Relaxed structures: Ti3InS6

In Ti3InS6, one S atom in 24 (site 1 of 3) was replaced by O or Cl. All runs used one cell of 40 atoms, in which the atoms and the lattice relaxed.

O substituting for S (site 1 of 3) in Ti3InS6 (P-3m1), 1 in 24, relaxed in r2SCAN+rVV10:
{"group": "P3m1", "cell": {"a": 6.765, "c": 19.662}, "sites": [["In", "1b", "1/3", "2/3", 0.0014], ["In", "3d", 0.3344, 0.1672, 0.9973], ["O", "1a", 0, 0, 0.1666], ["S", "1a", 0, 0, 0.4274], ["S", "1a", 0, 0, 0.7195], ["S", "1c", "2/3", "1/3", 0.274], ["S", "1c", "2/3", "1/3", 0.5718], ["S", "1c", "2/3", "1/3", 0.8648], ["S", "3d", 0, 0.5, 0.1329], ["S", "3d", 0.0008, 0.5004, 0.7199], ["S", "3d", 0.1662, 0.3324, 0.8658], ["S", "3d", 0.1666, 0.3333, 0.5717], ["S", "3d", 0.1687, 0.3375, 0.2804], ["S", "3d", 0.5001, 0.0002, 0.4276], ["Ti", "1b", "1/3", "2/3", 0.2079], ["Ti", "1b", "1/3", "2/3", 0.4995], ["Ti", "1b", "1/3", "2/3", 0.7912], ["Ti", "3d", 0.3143, 0.1572, 0.2064], ["Ti", "3d", 0.3333, 0.1667, 0.7904], ["Ti", "3d", 0.3334, 0.1667, 0.4996]]}

O substituting for S (site 1 of 3) in Ti3InS6 (P-3m1), 1 in 24, relaxed in rVV10:
{"group": "P3m1", "cell": {"a": 6.848, "c": 19.71}, "sites": [["In", "1b", "1/3", "2/3", 0.0001], ["In", "3d", 0.3333, 0.1667, 0.999], ["O", "1a", 0, 0, 0.1677], ["S", "1a", 0, 0, 0.4268], ["S", "1a", 0, 0, 0.7175], ["S", "1c", "2/3", "1/3", 0.276], ["S", "1c", "2/3", "1/3", 0.5721], ["S", "1c", "2/3", "1/3", 0.8637], ["S", "3d", 0, 0.5, 0.134], ["S", "3d", 0.0007, 0.5003, 0.7177], ["S", "3d", 0.1663, 0.3325, 0.8645], ["S", "3d", 0.1666, 0.3333, 0.572], ["S", "3d", 0.1689, 0.3379, 0.2825], ["S", "3d", 0.5001, 0.0003, 0.427], ["Ti", "1b", "1/3", "2/3", 0.2095], ["Ti", "1b", "1/3", "2/3", 0.4993], ["Ti", "1b", "1/3", "2/3", 0.7894], ["Ti", "3d", 0.3141, 0.157, 0.208], ["Ti", "3d", 0.3334, 0.1667, 0.4995], ["Ti", "3d", 0.3335, 0.1667, 0.7887]]}

Cl substituting for S (site 1 of 3) in Ti3InS6 (P-3m1), 1 in 24, relaxed in r2SCAN+rVV10:
{"group": "P3m1", "cell": {"a": 6.806, "c": 19.741}, "sites": [["Cl", "1a", 0, 0, 0.1357], ["In", "1b", "1/3", "2/3", 0.0129], ["In", "3d", 0.3353, 0.1676, 0.988], ["S", "1a", 0, 0, 0.4293], ["S", "1a", 0, 0, 0.7191], ["S", "1c", "2/3", "1/3", 0.2844], ["S", "1c", "2/3", "1/3", 0.5721], ["S", "1c", "2/3", "1/3", 0.8636], ["S", "3d", 0.0001, 0.5, 0.4293], ["S", "3d", 0.0008, 0.5004, 0.7198], ["S", "3d", 0.1653, 0.3307, 0.2807], ["S", "3d", 0.1664, 0.3328, 0.8644], ["S", "3d", 0.1667, 0.3334, 0.5721], ["S", "3d", 0.5006, 0.0012, 0.1368], ["Ti", "1b", "1/3", "2/3", 0.2121], ["Ti", "1b", "1/3", "2/3", 0.5007], ["Ti", "1b", "1/3", "2/3", 0.7906], ["Ti", "3d", 0.3324, 0.1662, 0.7893], ["Ti", "3d", 0.3332, 0.1666, 0.5008], ["Ti", "3d", 0.3462, 0.1731, 0.2119]]}

Cl substituting for S (site 1 of 3) in Ti3InS6 (P-3m1), 1 in 24, relaxed in rVV10:
{"group": "P3m1", "cell": {"a": 6.89, "c": 19.791}, "sites": [["Cl", "1a", 0, 0, 0.1364], ["In", "1b", "1/3", "2/3", 0.0063], ["In", "3d", 0.3358, 0.1679, 0.9915], ["S", "1a", 0, 0, 0.4288], ["S", "1a", 0, 0, 0.7172], ["S", "1c", "2/3", "1/3", 0.2868], ["S", "1c", "2/3", "1/3", 0.5725], ["S", "1c", "2/3", "1/3", 0.8624], ["S", "3d", 0.0001, 0.5001, 0.4288], ["S", "3d", 0.0004, 0.5002, 0.7176], ["S", "3d", 0.1654, 0.3307, 0.2824], ["S", "3d", 0.1666, 0.3332, 0.863], ["S", "3d", 0.1667, 0.3334, 0.5725], ["S", "3d", 0.5009, 0.0017, 0.1378], ["Ti", "1b", "1/3", "2/3", 0.2135], ["Ti", "1b", "1/3", "2/3", 0.5006], ["Ti", "1b", "1/3", "2/3", 0.7885], ["Ti", "3d", 0.3326, 0.1663, 0.7877], ["Ti", "3d", 0.3332, 0.1666, 0.5007], ["Ti", "3d", 0.3475, 0.1738, 0.2136]]}
